Relaxed surfaces of Li4Mn2V3Sb3O16 (Cm)

Miller indices refer to the conventional cell with roughly a = 10.7 Å, b = 6.2 Å, c = 10.0 Å, beta = 90.2°. A slab's termination, or an adsorbate's site, needn't be the most stable one. Unless it was free, the lattice is the bulk crystal's, which may come from another functional.

A (010) slab with OH added as an adsorbate (HLi16Mn8O65Sb12V12, net moment 1 μB), relaxed in r2SCAN+U with the first 34 atoms held:
114
Lattice="9.8824 0 0 0.0221 10.5467 0 0 0 27.0163" pbc="T T F"
O 1.23 0.603 5.41
O 3.066 2.619 6.158
Sb 7.163 4.036 6.17
O 5.944 1.105 6.391
Li 9.477 0.734 6.532
O 8.337 2.542 6.503
V 2.188 1.285 6.57
Li 4.905 10.292 7.382
O 3.069 0.05 7.564
V 6.939 1.441 7.626
Sb 1.825 8.575 7.629
Li 3.738 3.523 7.743
O 5.936 3.474 7.703
O 8.082 4.988 7.706
O 0.958 1.674 7.814
O 5.853 8.629 7.807
O 8.13 10.507 7.757
O 3.369 5.455 8.044
O 0.831 6.85 8.029
Mn 9.724 3.293 8.082
Li 8.906 6.708 8.064
Mn 4.761 6.996 8.147
O 3.089 7.839 9.007
Sb 7.089 9.452 9.044
O 5.961 0.582 9.068
V 2.1 5.989 9.119
O 0.978 9.639 9.065
O 8.042 2.621 9.187
V 2.054 0.726 9.277
Sb 6.958 4.207 9.27
O 3.184 2.459 9.37
O 0.997 4.359 9.353
O 5.987 5.906 9.437
O 8.14 7.808 9.376
Mn 4.781 1.492 10.684
Li 8.805 1.607 10.745
O 3.088 5.09 10.717
O 8.069 5.071 10.749
O 1.133 6.764 10.71
Mn 0.112 8.577 10.691
Li 3.625 8.734 10.717
O 5.981 8.684 10.706
O 8.178 10.227 10.671
O 3.117 0.09 10.794
O 0.986 1.693 10.771
Sb 2.12 3.369 10.777
O 5.878 3.529 10.798
Li 0.012 5.261 10.784
V 7.085 6.916 10.795
Li 4.827 5.241 10.877
O 3.223 2.416 12.13
O 1.005 4.33 12.13
O 8.145 7.885 12.119
O 6.027 5.934 12.194
Sb 7.063 9.536 12.162
O 5.991 0.664 12.305
V 2.029 0.786 12.266
V 2.128 6.038 12.25
O 1.036 9.605 12.327
O 8.108 2.597 12.353
Sb 7.058 4.255 12.357
O 3.256 7.725 12.358
O 1.027 1.513 13.516
V 7.065 1.653 13.739
O 1.003 6.975 13.729
Sb 2.135 8.609 13.724
O 5.91 8.817 13.704
O 3.069 10.417 13.711
O 8.082 10.377 13.72
Li 4.845 10.513 13.675
Li 9.897 10.483 13.714
Mn 0.058 3.381 13.801
O 5.974 3.43 13.794
O 8.213 4.957 13.794
O 3.208 5.334 13.758
Li 8.866 6.901 13.764
Li 3.723 3.443 13.861
Mn 4.818 6.762 13.872
O 5.993 0.624 15.079
O 8.147 2.574 15.112
O 3.244 7.727 15.107
O 1.033 9.618 15.097
V 2.101 5.973 15.218
O 8.127 7.925 15.226
Sb 7.018 9.478 15.259
V 2.223 0.618 15.448
O 1.064 4.301 15.383
O 6.021 5.918 15.423
Sb 7.102 4.238 15.479
O 3.192 2.416 15.554
O 0.863 1.539 16.334
Li 8.917 1.444 16.425
Mn 9.741 8.545 16.434
O 3.339 10.506 16.505
Mn 4.927 1.632 16.58
O 5.863 3.427 16.68
O 8.182 5.265 16.732
O 1.041 6.937 16.655
Sb 1.877 3.241 16.842
Li 3.894 8.652 16.836
O 6.031 8.715 16.823
O 8.169 10.266 16.759
O 3.094 5.248 16.911
V 6.987 6.757 16.948
Li 4.922 5.032 17.125
V 2.215 6.482 17.928
O 8.363 7.807 17.908
Li 9.455 6.063 18.002
O 5.973 6.317 18.129
O 5.816 0.616 18.169
O 3.134 7.77 18.379
Sb 7.201 9.463 18.381
H 5.628 0.956 19.05
O 1.229 5.809 19.066

A (010) slab with OH added as an adsorbate (HLi16Mn8O65Sb12V12, net moment 1 μB), relaxed in r2SCAN+U with the first 34 atoms held:
114
Lattice="9.8824 0 0 0.0221 10.5467 0 0 0 27.0163" pbc="T T F"
O 1.23 0.603 5.41
O 3.066 2.619 6.158
Sb 7.163 4.036 6.17
O 5.944 1.105 6.391
Li 9.477 0.734 6.532
O 8.337 2.542 6.503
V 2.188 1.285 6.57
Li 4.905 10.292 7.382
O 3.069 0.05 7.564
V 6.939 1.441 7.626
Sb 1.825 8.575 7.629
Li 3.738 3.523 7.743
O 5.936 3.474 7.703
O 8.082 4.988 7.706
O 0.958 1.674 7.814
O 5.853 8.629 7.807
O 8.13 10.507 7.757
O 3.369 5.455 8.044
O 0.831 6.85 8.029
Mn 9.724 3.293 8.082
Li 8.906 6.708 8.064
Mn 4.761 6.996 8.147
O 3.089 7.839 9.007
Sb 7.089 9.452 9.044
O 5.961 0.582 9.068
V 2.1 5.989 9.119
O 0.978 9.639 9.065
O 8.042 2.621 9.187
V 2.054 0.726 9.277
Sb 6.958 4.207 9.27
O 3.184 2.459 9.37
O 0.997 4.359 9.353
O 5.987 5.906 9.437
O 8.14 7.808 9.376
O 3.152 0.069 10.705
Mn 4.761 1.471 10.674
Li 8.82 1.61 10.74
O 0.95 1.725 10.746
Mn 0.095 8.609 10.695
Li 3.639 8.749 10.699
O 5.978 8.678 10.703
O 8.18 10.218 10.673
Sb 2.105 3.343 10.779
O 5.872 3.53 10.793
O 3.051 5.116 10.76
O 8.062 5.07 10.755
Li 9.879 5.234 10.795
O 1.128 6.742 10.789
V 7.078 6.913 10.796
Li 4.813 5.228 10.873
O 3.23 2.439 12.123
O 0.993 4.338 12.141
O 8.132 7.876 12.122
V 2.065 0.761 12.25
O 6.009 5.929 12.19
Sb 7.056 9.533 12.162
O 5.985 0.655 12.303
V 2.093 6.021 12.275
O 3.208 7.678 12.332
O 1.002 9.58 12.333
O 8.104 2.59 12.357
Sb 7.046 4.243 12.359
O 3.162 5.309 13.603
O 0.988 6.931 13.634
O 1.085 1.466 13.749
V 7.051 1.64 13.739
Sb 2.12 8.63 13.709
O 5.893 8.803 13.696
O 3.084 10.351 13.738
O 8.069 10.363 13.724
Li 4.832 10.508 13.678
Li 9.893 10.494 13.726
Mn 0.067 3.259 13.796
Li 3.689 3.37 13.838
O 5.949 3.412 13.782
O 8.175 4.951 13.804
Mn 4.835 6.783 13.849
Li 8.804 6.877 13.761
O 5.98 0.616 15.075
O 8.122 2.559 15.118
O 3.204 7.655 15.051
O 0.992 9.56 15.105
V 2.028 5.959 15.166
O 8.092 7.907 15.227
O 1.049 4.298 15.337
Sb 6.996 9.47 15.258
V 2.105 0.662 15.397
O 5.976 5.899 15.409
Sb 7.067 4.216 15.473
O 3.147 2.459 15.568
O 3.283 0.004 16.416
O 0.816 1.553 16.447
Li 8.871 1.444 16.458
Mn 9.695 8.545 16.451
Mn 4.851 1.598 16.559
O 0.987 6.907 16.565
O 5.816 3.403 16.659
O 8.134 5.249 16.734
Sb 1.835 3.251 16.848
O 3.061 5.313 16.845
Li 3.841 8.725 16.779
O 5.992 8.703 16.809
O 8.138 10.247 16.768
V 6.941 6.743 16.939
Li 4.878 5.02 17.083
V 2.173 6.525 17.862
O 8.319 7.784 17.906
Li 9.395 6.044 18.004
O 5.915 6.305 18.112
O 5.779 0.598 18.157
O 3.044 7.849 18.299
Sb 7.146 9.447 18.379
H 5.598 0.947 19.035
O 1.202 5.855 19.014

A (010) slab with O added as an adsorbate (Li16Mn8O65Sb12V12, net moment 2 μB), relaxed in r2SCAN+U with the first 34 atoms held:
113
Lattice="9.8824 0 0 0.0221 10.5467 0 0 0 27.0163" pbc="T T F"
O 1.23 0.603 5.41
O 3.066 2.619 6.158
Sb 7.163 4.036 6.17
O 5.944 1.105 6.391
Li 9.477 0.734 6.532
O 8.337 2.542 6.503
V 2.188 1.285 6.57
Li 4.905 10.292 7.382
O 3.069 0.05 7.564
V 6.939 1.441 7.626
Sb 1.825 8.575 7.629
Li 3.738 3.523 7.743
O 5.936 3.474 7.703
O 8.082 4.988 7.706
O 0.958 1.674 7.814
O 5.853 8.629 7.807
O 8.13 10.507 7.757
O 3.369 5.455 8.044
O 0.831 6.85 8.029
Mn 9.724 3.293 8.082
Li 8.906 6.708 8.064
Mn 4.761 6.996 8.147
O 3.089 7.839 9.007
Sb 7.089 9.452 9.044
O 5.961 0.582 9.068
V 2.1 5.989 9.119
O 0.978 9.639 9.065
O 8.042 2.621 9.187
V 2.054 0.726 9.277
Sb 6.958 4.207 9.27
O 3.184 2.459 9.37
O 0.997 4.359 9.353
O 5.987 5.906 9.437
O 8.14 7.808 9.376
O 3.144 0.07 10.717
Mn 4.766 1.479 10.664
Li 8.817 1.615 10.743
Mn 0.094 8.613 10.705
Li 3.642 8.749 10.699
O 5.982 8.682 10.692
O 8.191 10.22 10.66
O 0.953 1.722 10.757
Sb 2.103 3.345 10.783
O 5.878 3.533 10.797
O 3.052 5.117 10.76
O 8.063 5.073 10.756
Li 9.878 5.236 10.794
O 1.126 6.743 10.785
V 7.08 6.914 10.793
Li 4.816 5.228 10.878
O 3.229 2.438 12.128
O 0.99 4.338 12.143
O 8.142 7.881 12.107
Sb 7.065 9.539 12.146
O 6.013 5.934 12.193
O 5.995 0.666 12.265
V 2.072 0.758 12.257
V 2.092 6.03 12.274
O 3.189 7.691 12.329
O 8.12 2.603 12.368
Sb 7.053 4.252 12.368
O 0.988 9.598 12.367
O 3.164 5.314 13.594
O 0.982 6.933 13.629
O 5.877 8.807 13.645
Li 4.828 10.512 13.616
V 7.031 1.638 13.732
Sb 2.113 8.628 13.725
O 8.061 10.374 13.704
O 1.129 1.479 13.801
Mn 0.045 3.271 13.797
Li 3.735 3.39 13.821
O 5.933 3.411 13.771
O 8.16 4.948 13.833
Li 8.79 6.878 13.766
O 3.084 10.347 13.754
Li 9.888 10.503 13.778
Mn 4.841 6.78 13.859
O 5.935 0.627 15.014
O 3.21 7.651 15.047
O 8.09 2.556 15.134
V 2.017 5.961 15.161
O 8.063 7.913 15.184
Sb 6.961 9.469 15.225
O 1.036 9.578 15.173
O 1.083 4.263 15.328
V 2.102 0.675 15.385
O 5.91 5.843 15.433
Sb 7.011 4.19 15.499
O 3.232 2.466 15.61
O 3.413 0.138 16.429
O 0.846 1.562 16.442
Li 8.873 1.441 16.458
O 0.963 6.925 16.495
Mn 9.591 8.526 16.512
Mn 4.758 1.581 16.566
O 5.69 3.288 16.613
O 5.915 8.701 16.733
O 8.112 10.255 16.692
O 8.027 5.192 16.814
Li 3.822 8.754 16.759
Sb 1.851 3.278 16.877
O 3.006 5.312 16.861
V 6.869 6.761 16.997
Li 4.82 4.996 17.106
V 2.091 6.557 17.839
O 5.739 0.738 17.89
O 8.215 7.769 17.89
O 5.796 6.302 18.12
Li 9.208 6.073 18.184
O 2.945 7.896 18.255
Sb 6.877 9.738 18.293
O 1.101 5.912 18.988

A (010) slab with O2H added as an adsorbate (HLi16Mn8O66Sb12V12, net moment 1 μB), relaxed in r2SCAN+U with the first 34 atoms held:
115
Lattice="9.8824 0 0 0.0221 10.5467 0 0 0 27.0163" pbc="T T F"
O 1.23 0.603 5.41
O 3.066 2.619 6.158
Sb 7.163 4.036 6.17
O 5.944 1.105 6.391
Li 9.477 0.734 6.532
O 8.337 2.542 6.503
V 2.188 1.285 6.57
Li 4.905 10.292 7.382
O 3.069 0.05 7.564
V 6.939 1.441 7.626
Sb 1.825 8.575 7.629
Li 3.738 3.523 7.743
O 5.936 3.474 7.703
O 8.082 4.988 7.706
O 0.958 1.674 7.814
O 5.853 8.629 7.807
O 8.13 10.507 7.757
O 3.369 5.455 8.044
O 0.831 6.85 8.029
Mn 9.724 3.293 8.082
Li 8.906 6.708 8.064
Mn 4.761 6.996 8.147
O 3.089 7.839 9.007
Sb 7.089 9.452 9.044
O 5.961 0.582 9.068
V 2.1 5.989 9.119
O 0.978 9.639 9.065
O 8.042 2.621 9.187
V 2.054 0.726 9.277
Sb 6.958 4.207 9.27
O 3.184 2.459 9.37
O 0.997 4.359 9.353
O 5.987 5.906 9.437
O 8.14 7.808 9.376
O 3.149 0.073 10.73
Mn 4.762 1.486 10.661
Li 8.837 1.613 10.737
O 3.068 5.098 10.73
O 1.117 6.772 10.72
Mn 0.125 8.6 10.703
Li 3.624 8.737 10.711
O 5.983 8.68 10.706
O 8.185 10.222 10.677
O 0.966 1.719 10.765
Sb 2.108 3.359 10.78
O 5.888 3.526 10.805
O 8.07 5.071 10.759
Li 0.012 5.256 10.779
V 7.084 6.915 10.793
Li 4.815 5.228 10.874
O 3.236 2.446 12.135
O 0.99 4.331 12.148
O 8.132 7.875 12.134
O 6.019 5.926 12.201
Sb 7.065 9.531 12.157
O 6 0.661 12.3
V 2.096 0.768 12.256
V 2.095 6.045 12.257
O 8.123 2.595 12.383
Sb 7.063 4.252 12.359
O 3.237 7.722 12.38
O 0.996 9.625 12.383
Li 4.822 10.509 13.636
V 7.049 1.639 13.733
Sb 2.114 8.629 13.738
O 5.884 8.811 13.691
O 8.066 10.363 13.746
O 1.146 1.52 13.833
Mn 0.095 3.349 13.824
O 5.956 3.412 13.784
Li 3.691 3.477 13.812
O 8.173 4.944 13.841
O 3.166 5.344 13.791
Li 8.842 6.899 13.78
O 0.973 6.994 13.755
O 3.077 10.368 13.787
Li 9.894 10.542 13.75
Mn 4.774 6.76 13.85
O 5.949 0.641 15.07
O 3.199 7.73 15.132
O 8.105 2.545 15.154
V 2.068 6.002 15.242
Sb 6.956 9.478 15.247
O 1.027 9.649 15.186
O 8.056 7.908 15.262
V 2.064 0.728 15.368
O 5.937 5.846 15.449
Sb 7.036 4.181 15.47
O 1.029 4.323 15.451
O 3.206 2.546 15.612
Mn 9.668 8.568 16.442
O 3.414 0.216 16.451
Li 8.885 1.448 16.485
O 0.847 1.597 16.486
Mn 4.7 1.667 16.487
O 5.707 3.3 16.611
O 0.96 6.966 16.669
Li 3.815 8.78 16.701
O 8.059 5.199 16.789
O 5.939 8.686 16.782
O 8.091 10.257 16.779
Sb 1.84 3.32 16.939
V 6.894 6.719 16.942
O 3.04 5.342 16.979
Li 4.841 5.004 17.105
O 5.693 0.738 17.898
V 2.179 6.635 17.938
Li 9.417 6.091 18.024
O 8.257 7.812 17.951
O 5.872 6.318 18.128
O 3.054 7.995 18.295
Sb 7.086 9.412 18.35
H 4.052 0.129 18.678
O 4.715 0.779 18.971
O 1.216 6.012 19.12

A (010) slab with O2H added as an adsorbate (HLi16Mn8O66Sb12V12, net moment 0.2 μB), relaxed in r2SCAN+U with the first 34 atoms held:
115
Lattice="9.8824 0 0 0.0221 10.5467 0 0 0 27.0163" pbc="T T F"
O 1.23 0.603 5.41
O 3.066 2.619 6.158
Sb 7.163 4.036 6.17
O 5.944 1.105 6.391
Li 9.477 0.734 6.532
O 8.337 2.542 6.503
V 2.188 1.285 6.57
Li 4.905 10.292 7.382
O 3.069 0.05 7.564
V 6.939 1.441 7.626
Sb 1.825 8.575 7.629
Li 3.738 3.523 7.743
O 5.936 3.474 7.703
O 8.082 4.988 7.706
O 0.958 1.674 7.814
O 5.853 8.629 7.807
O 8.13 10.507 7.757
O 3.369 5.455 8.044
O 0.831 6.85 8.029
Mn 9.724 3.293 8.082
Li 8.906 6.708 8.064
Mn 4.761 6.996 8.147
O 3.089 7.839 9.007
Sb 7.089 9.452 9.044
O 5.961 0.582 9.068
V 2.1 5.989 9.119
O 0.978 9.639 9.065
O 8.042 2.621 9.187
V 2.054 0.726 9.277
Sb 6.958 4.207 9.27
O 3.184 2.459 9.37
O 0.997 4.359 9.353
O 5.987 5.906 9.437
O 8.14 7.808 9.376
O 3.145 0.074 10.727
Mn 4.781 1.48 10.682
Li 8.81 1.602 10.742
O 3.074 5.112 10.732
O 8.072 5.067 10.748
O 1.114 6.754 10.742
Mn 0.085 8.598 10.686
Li 3.66 8.746 10.692
O 5.978 8.671 10.709
O 8.169 10.21 10.672
O 0.965 1.725 10.753
Sb 2.118 3.364 10.776
O 5.881 3.53 10.8
Li 9.889 5.24 10.794
V 7.087 6.911 10.794
Li 4.826 5.233 10.888
O 3.239 2.437 12.117
O 1.019 4.342 12.148
O 8.143 7.864 12.124
V 2.064 0.784 12.228
O 6.035 5.922 12.202
V 2.11 6.057 12.238
Sb 7.056 9.518 12.178
O 5.984 0.651 12.308
O 8.113 2.579 12.348
O 3.203 7.722 12.306
O 0.985 9.629 12.319
Sb 7.075 4.24 12.358
O 1.111 1.51 13.717
V 7.065 1.623 13.728
O 3.225 5.343 13.703
O 1.004 6.967 13.698
Sb 2.105 8.653 13.671
O 5.935 8.808 13.731
O 8.078 10.347 13.699
O 3.087 10.385 13.696
Li 4.853 10.501 13.7
Li 9.886 10.535 13.737
Mn 0.102 3.341 13.827
Li 3.752 3.42 13.831
O 5.978 3.409 13.792
O 8.224 4.933 13.801
Li 8.849 6.881 13.77
Mn 4.907 6.782 13.884
O 3.253 7.725 15
O 5.992 0.64 15.088
O 8.168 2.555 15.102
V 2.151 6.011 15.137
O 1.025 9.606 15.102
O 8.086 7.853 15.288
Sb 7.047 9.507 15.325
V 2.123 0.714 15.352
O 1.083 4.402 15.425
O 6.071 5.859 15.433
Sb 7.094 4.176 15.467
O 3.203 2.509 15.55
Li 3.887 8.847 16.337
O 3.299 0.063 16.375
Li 8.931 1.442 16.422
O 0.871 1.638 16.441
Mn 4.901 1.598 16.625
O 5.91 8.567 16.639
Mn 9.686 8.69 16.552
O 8.296 10.267 16.574
O 5.884 3.39 16.72
O 8.228 5.192 16.73
O 1.2 7.115 16.667
Sb 1.914 3.28 16.844
O 3.239 5.464 16.855
V 7.263 6.785 16.863
Li 5.069 5.106 17.131
V 2.467 6.716 17.798
O 8.562 7.551 17.821
Li 9.68 6.031 17.894
H 7.303 0.14 17.958
O 6.016 6.56 18.093
O 5.372 0.183 18.162
O 3.592 8.073 18.152
O 6.714 0.4 18.715
Sb 5.489 8.548 18.662
O 1.644 6.039 19.022

A (010) slab with O2H added as an adsorbate (HLi16Mn8O66Sb12V12, net moment 1 μB), relaxed in r2SCAN+U with the first 34 atoms held:
115
Lattice="9.8824 0 0 0.0221 10.5467 0 0 0 27.0163" pbc="T T F"
O 1.23 0.603 5.41
O 3.066 2.619 6.158
Sb 7.163 4.036 6.17
O 5.944 1.105 6.391
Li 9.477 0.734 6.532
O 8.337 2.542 6.503
V 2.188 1.285 6.57
Li 4.905 10.292 7.382
O 3.069 0.05 7.564
V 6.939 1.441 7.626
Sb 1.825 8.575 7.629
Li 3.738 3.523 7.743
O 5.936 3.474 7.703
O 8.082 4.988 7.706
O 0.958 1.674 7.814
O 5.853 8.629 7.807
O 8.13 10.507 7.757
O 3.369 5.455 8.044
O 0.831 6.85 8.029
Mn 9.724 3.293 8.082
Li 8.906 6.708 8.064
Mn 4.761 6.996 8.147
O 3.089 7.839 9.007
Sb 7.089 9.452 9.044
O 5.961 0.582 9.068
V 2.1 5.989 9.119
O 0.978 9.639 9.065
O 8.042 2.621 9.187
V 2.054 0.726 9.277
Sb 6.958 4.207 9.27
O 3.184 2.459 9.37
O 0.997 4.359 9.353
O 5.987 5.906 9.437
O 8.14 7.808 9.376
Mn 4.806 1.502 10.693
Li 8.793 1.593 10.743
O 3.097 5.098 10.708
O 8.077 5.066 10.742
O 1.121 6.759 10.704
Mn 0.092 8.573 10.681
Li 3.672 8.736 10.696
O 5.981 8.672 10.71
O 8.168 10.213 10.669
O 3.124 0.092 10.792
O 0.986 1.701 10.78
Sb 2.128 3.379 10.774
O 5.884 3.528 10.802
Li 0.016 5.254 10.793
V 7.092 6.91 10.796
Li 4.837 5.239 10.894
O 3.236 2.423 12.114
O 1.025 4.332 12.139
O 8.155 7.868 12.118
V 2.045 0.79 12.229
O 6.048 5.923 12.202
V 2.143 6.055 12.236
Sb 7.061 9.519 12.182
O 5.984 0.653 12.302
O 8.118 2.579 12.34
O 3.223 7.746 12.3
O 1.008 9.644 12.3
Sb 7.088 4.243 12.36
O 1.098 1.519 13.581
O 3.085 10.42 13.648
V 7.069 1.626 13.728
O 3.246 5.366 13.742
O 1.016 6.981 13.724
Sb 2.116 8.636 13.671
O 5.947 8.815 13.732
O 8.085 10.357 13.691
Li 4.865 10.495 13.701
Li 9.886 10.519 13.721
Mn 0.092 3.398 13.828
O 5.99 3.414 13.791
Li 3.789 3.459 13.835
O 8.251 4.935 13.79
Li 8.87 6.9 13.777
Mn 4.913 6.779 13.892
O 3.282 7.757 15.005
O 5.998 0.641 15.084
O 8.184 2.56 15.088
O 1.051 9.637 15.076
V 2.172 6.03 15.185
V 2.185 0.697 15.345
O 8.113 7.867 15.286
Sb 7.068 9.511 15.336
O 1.105 4.396 15.423
O 6.09 5.857 15.421
O 3.231 2.481 15.519
Sb 7.114 4.181 15.479
O 0.896 1.639 16.343
O 3.307 0.036 16.388
Li 8.953 1.452 16.407
Li 3.916 8.816 16.373
Mn 4.941 1.592 16.642
O 5.923 8.58 16.648
Mn 9.71 8.695 16.572
O 8.302 10.298 16.57
O 5.896 3.385 16.72
O 8.249 5.178 16.744
O 1.245 7.141 16.703
Sb 1.942 3.272 16.818
O 3.254 5.439 16.89
V 7.281 6.783 16.858
Li 5.084 5.106 17.132
V 2.49 6.701 17.84
O 8.576 7.578 17.839
H 7.302 0.163 17.969
Li 9.668 6.058 17.959
O 6.02 6.548 18.092
O 5.365 0.183 18.171
O 3.629 8.054 18.192
O 6.708 0.422 18.723
Sb 5.538 8.511 18.674
O 1.649 6.027 19.052

A (010) slab with O2H added as an adsorbate (HLi16Mn8O66Sb12V12, net moment 1 μB), relaxed in r2SCAN+U with the first 34 atoms held:
115
Lattice="9.8824 0 0 0.0221 10.5467 0 0 0 27.0163" pbc="T T F"
O 1.23 0.603 5.41
O 3.066 2.619 6.158
Sb 7.163 4.036 6.17
O 5.944 1.105 6.391
Li 9.477 0.734 6.532
O 8.337 2.542 6.503
V 2.188 1.285 6.57
Li 4.905 10.292 7.382
O 3.069 0.05 7.564
V 6.939 1.441 7.626
Sb 1.825 8.575 7.629
Li 3.738 3.523 7.743
O 5.936 3.474 7.703
O 8.082 4.988 7.706
O 0.958 1.674 7.814
O 5.853 8.629 7.807
O 8.13 10.507 7.757
O 3.369 5.455 8.044
O 0.831 6.85 8.029
Mn 9.724 3.293 8.082
Li 8.906 6.708 8.064
Mn 4.761 6.996 8.147
O 3.089 7.839 9.007
Sb 7.089 9.452 9.044
O 5.961 0.582 9.068
V 2.1 5.989 9.119
O 0.978 9.639 9.065
O 8.042 2.621 9.187
V 2.054 0.726 9.277
Sb 6.958 4.207 9.27
O 3.184 2.459 9.37
O 0.997 4.359 9.353
O 5.987 5.906 9.437
O 8.14 7.808 9.376
O 3.154 0.069 10.707
Mn 4.762 1.47 10.673
Li 8.821 1.61 10.742
O 0.951 1.725 10.748
Mn 0.097 8.611 10.698
Li 3.638 8.75 10.698
O 5.979 8.679 10.703
O 8.184 10.217 10.67
Sb 2.104 3.343 10.78
O 5.873 3.53 10.795
O 3.049 5.117 10.761
O 8.061 5.07 10.756
Li 9.879 5.234 10.795
O 1.128 6.742 10.789
V 7.079 6.914 10.795
Li 4.811 5.23 10.873
O 3.231 2.441 12.124
O 0.991 4.338 12.144
O 8.132 7.876 12.12
O 6.007 5.929 12.189
Sb 7.059 9.536 12.16
O 5.996 0.663 12.295
V 2.069 0.76 12.253
V 2.087 6.022 12.279
O 3.209 7.679 12.332
O 1.005 9.583 12.337
O 8.111 2.599 12.364
Sb 7.042 4.245 12.358
O 3.165 5.307 13.6
O 0.987 6.937 13.633
V 7.06 1.643 13.749
Sb 2.128 8.634 13.709
O 5.891 8.807 13.691
O 8.072 10.357 13.721
Li 4.836 10.51 13.656
Li 9.892 10.499 13.745
O 1.094 1.466 13.759
Mn 0.058 3.247 13.799
Li 3.655 3.373 13.837
O 5.95 3.417 13.795
O 8.167 4.963 13.803
Mn 4.834 6.788 13.844
Li 8.797 6.88 13.757
O 3.088 10.356 13.751
O 5.978 0.619 15.054
O 8.114 2.569 15.135
O 3.21 7.654 15.05
O 1.002 9.555 15.106
V 2.025 5.956 15.156
O 8.048 7.873 15.232
O 1.031 4.307 15.321
Sb 6.998 9.473 15.256
V 2.074 0.668 15.407
O 5.953 5.888 15.417
Sb 7.071 4.236 15.463
O 3.117 2.479 15.579
O 3.278 0.03 16.438
O 0.772 1.558 16.433
Mn 9.689 8.519 16.428
Mn 4.794 1.581 16.51
O 0.988 6.901 16.543
Li 8.755 1.489 16.665
O 5.838 3.409 16.699
O 8.236 10.18 16.707
O 3.042 5.304 16.843
O 8.115 5.254 16.753
Li 3.817 8.727 16.766
O 5.994 8.762 16.839
Sb 1.784 3.258 16.851
V 6.929 6.76 16.946
Li 4.861 5.036 17.082
H 6.771 2.606 17.801
V 2.156 6.525 17.856
O 8.312 7.778 17.926
O 6.106 0.846 17.991
Li 9.353 6.04 18.073
O 5.886 6.326 18.103
O 7.216 1.798 18.199
O 3.027 7.85 18.281
Sb 7.23 9.493 18.363
O 1.177 5.875 19.012

A (010) slab with O2H added as an adsorbate (HLi16Mn8O66Sb12V12, net moment 1 μB), relaxed in r2SCAN+U with the first 34 atoms held:
115
Lattice="9.8824 0 0 0.0221 10.5467 0 0 0 27.0163" pbc="T T F"
O 1.23 0.603 5.41
O 3.066 2.619 6.158
Sb 7.163 4.036 6.17
O 5.944 1.105 6.391
Li 9.477 0.734 6.532
O 8.337 2.542 6.503
V 2.188 1.285 6.57
Li 4.905 10.292 7.382
O 3.069 0.05 7.564
V 6.939 1.441 7.626
Sb 1.825 8.575 7.629
Li 3.738 3.523 7.743
O 5.936 3.474 7.703
O 8.082 4.988 7.706
O 0.958 1.674 7.814
O 5.853 8.629 7.807
O 8.13 10.507 7.757
O 3.369 5.455 8.044
O 0.831 6.85 8.029
Mn 9.724 3.293 8.082
Li 8.906 6.708 8.064
Mn 4.761 6.996 8.147
O 3.089 7.839 9.007
Sb 7.089 9.452 9.044
O 5.961 0.582 9.068
V 2.1 5.989 9.119
O 0.978 9.639 9.065
O 8.042 2.621 9.187
V 2.054 0.726 9.277
Sb 6.958 4.207 9.27
O 3.184 2.459 9.37
O 0.997 4.359 9.353
O 5.987 5.906 9.437
O 8.14 7.808 9.376
Mn 4.785 1.492 10.685
Li 8.805 1.606 10.745
O 3.087 5.091 10.717
O 8.069 5.071 10.749
O 1.131 6.765 10.709
Mn 0.113 8.58 10.694
Li 3.631 8.734 10.714
O 5.982 8.685 10.705
O 8.182 10.225 10.667
O 3.12 0.09 10.793
O 0.987 1.692 10.775
Sb 2.12 3.369 10.778
O 5.879 3.528 10.8
Li 0.012 5.26 10.785
V 7.086 6.917 10.795
Li 4.826 5.242 10.877
O 3.226 2.418 12.128
O 1.005 4.328 12.132
O 8.145 7.884 12.116
O 6.026 5.933 12.194
Sb 7.066 9.539 12.16
O 6.002 0.67 12.298
V 2.035 0.784 12.265
V 2.125 6.039 12.25
O 1.038 9.611 12.329
O 8.116 2.604 12.359
Sb 7.058 4.255 12.356
O 3.258 7.726 12.353
O 1.046 1.513 13.531
V 7.077 1.655 13.749
O 1.004 6.984 13.728
Sb 2.144 8.614 13.722
O 5.91 8.82 13.699
O 3.075 10.422 13.711
O 8.088 10.369 13.714
Li 4.851 10.514 13.66
Li 9.9 10.495 13.735
Mn 0.056 3.366 13.807
O 5.976 3.433 13.805
O 8.207 4.967 13.794
O 3.206 5.337 13.755
Li 8.864 6.901 13.758
Li 3.696 3.451 13.853
Mn 4.818 6.766 13.867
O 5.999 0.626 15.058
O 8.141 2.584 15.13
O 3.251 7.73 15.105
O 1.048 9.615 15.096
V 2.096 5.973 15.216
O 8.087 7.887 15.227
Sb 7.025 9.478 15.256
V 2.192 0.638 15.445
O 1.042 4.317 15.374
O 5.998 5.908 15.431
Sb 7.106 4.256 15.468
O 3.158 2.448 15.556
O 0.825 1.543 16.318
Mn 9.737 8.524 16.405
O 3.327 0.005 16.503
Mn 4.868 1.62 16.52
Li 8.803 1.489 16.631
O 1.04 6.934 16.649
O 5.882 3.433 16.715
O 8.165 5.267 16.75
O 8.275 10.191 16.694
Sb 1.827 3.254 16.846
Li 3.876 8.67 16.82
O 3.077 5.239 16.913
O 6.037 8.774 16.851
V 6.98 6.771 16.954
Li 4.907 5.053 17.115
H 6.843 2.622 17.819
V 2.21 6.489 17.927
O 8.362 7.797 17.924
O 6.16 0.869 17.995
Li 9.437 6.07 18.048
O 5.949 6.336 18.12
O 7.286 1.804 18.19
O 3.13 7.782 18.357
Sb 7.288 9.503 18.363
O 1.222 5.839 19.075
